Relaxed structures: Fm-3m Pd(111) on P63/mmc Hf(0001)

4 cells of Pd(111) on 3 of Hf(0001), with [1-10] along [1-100]; the film is strained by +0.0% and +0.0% in the plane and +0.2% along its normal. The learned potential PET-MAD placed the film on the substrate, for up to three pairs of terminations. DFT then relaxed up to 6 Å on each side of the interface, with the rest of the substrate held and the rest of the film rigid, and the same atoms of each slab alone.

The interface (Hf15Pd24), relaxed in r2SCAN+rVV10:
39
Lattice="0 5.5126 0 -4.7741 -2.7563 0 0 0 38.4" pbc="T T F"
Hf -3.186 -1.838 7.437
Hf -1.595 0.919 7.437
Hf -0.003 3.675 7.437
Hf -3.183 1.836 9.858
Hf -0.001 1.836 9.858
Hf -1.592 4.593 9.858
Hf -3.183 -1.837 12.42
Hf -1.591 0.919 12.42
Hf 0 3.675 12.42
Hf -4.772 -0.956 14.925
Hf -3.177 1.792 14.951
Hf -1.584 4.556 14.955
Hf -4.745 0.809 17.412
Hf -1.579 0.867 17.416
Hf -3.187 3.632 17.401
Pd -2.632 -0.108 19.582
Pd -0.14 1.331 19.597
Pd -2.507 2.615 19.624
Pd -0.214 4.148 19.791
Pd -4.17 -0.106 21.962
Pd -1.763 1.23 21.952
Pd -4.133 2.662 21.974
Pd -1.792 4.011 21.968
Pd -3.357 -1.495 24.23
Pd -0.967 -0.128 24.226
Pd -3.354 1.257 24.223
Pd -0.972 2.628 24.222
Pd -2.552 -0.112 26.468
Pd -0.165 1.266 26.468
Pd -2.552 2.644 26.468
Pd -0.165 4.023 26.468
Pd -4.143 -0.114 28.696
Pd -1.756 1.264 28.696
Pd -4.143 2.643 28.696
Pd -1.756 4.021 28.696
Pd -3.346 -1.489 30.951
Pd -0.959 -0.111 30.951
Pd -3.346 1.267 30.951
Pd -0.959 2.645 30.951

The strained slab of Fm-3m Pd(111) alone (Pd24), relaxed in r2SCAN+rVV10:
24
Lattice="0 5.5126 0 -4.7741 -2.7563 0 0 0 25.6" pbc="T T F"
Pd -2.526 -0.256 7.207
Pd -0.14 1.123 7.207
Pd -2.527 2.5 7.206
Pd -0.14 3.878 7.206
Pd -4.121 -0.254 9.461
Pd -1.734 1.124 9.461
Pd -4.122 2.502 9.461
Pd -1.734 3.88 9.461
Pd -3.329 -1.627 11.685
Pd -0.942 -0.25 11.685
Pd -3.329 1.129 11.685
Pd -0.941 2.506 11.685
Pd -2.535 -0.245 13.911
Pd -0.148 1.133 13.911
Pd -2.535 2.512 13.911
Pd -0.148 3.89 13.911
Pd -4.126 -0.247 16.138
Pd -1.739 1.132 16.138
Pd -4.126 2.51 16.138
Pd -1.739 3.888 16.138
Pd -3.329 -1.622 18.394
Pd -0.942 -0.244 18.394
Pd -3.329 1.134 18.394
Pd -0.942 2.512 18.394
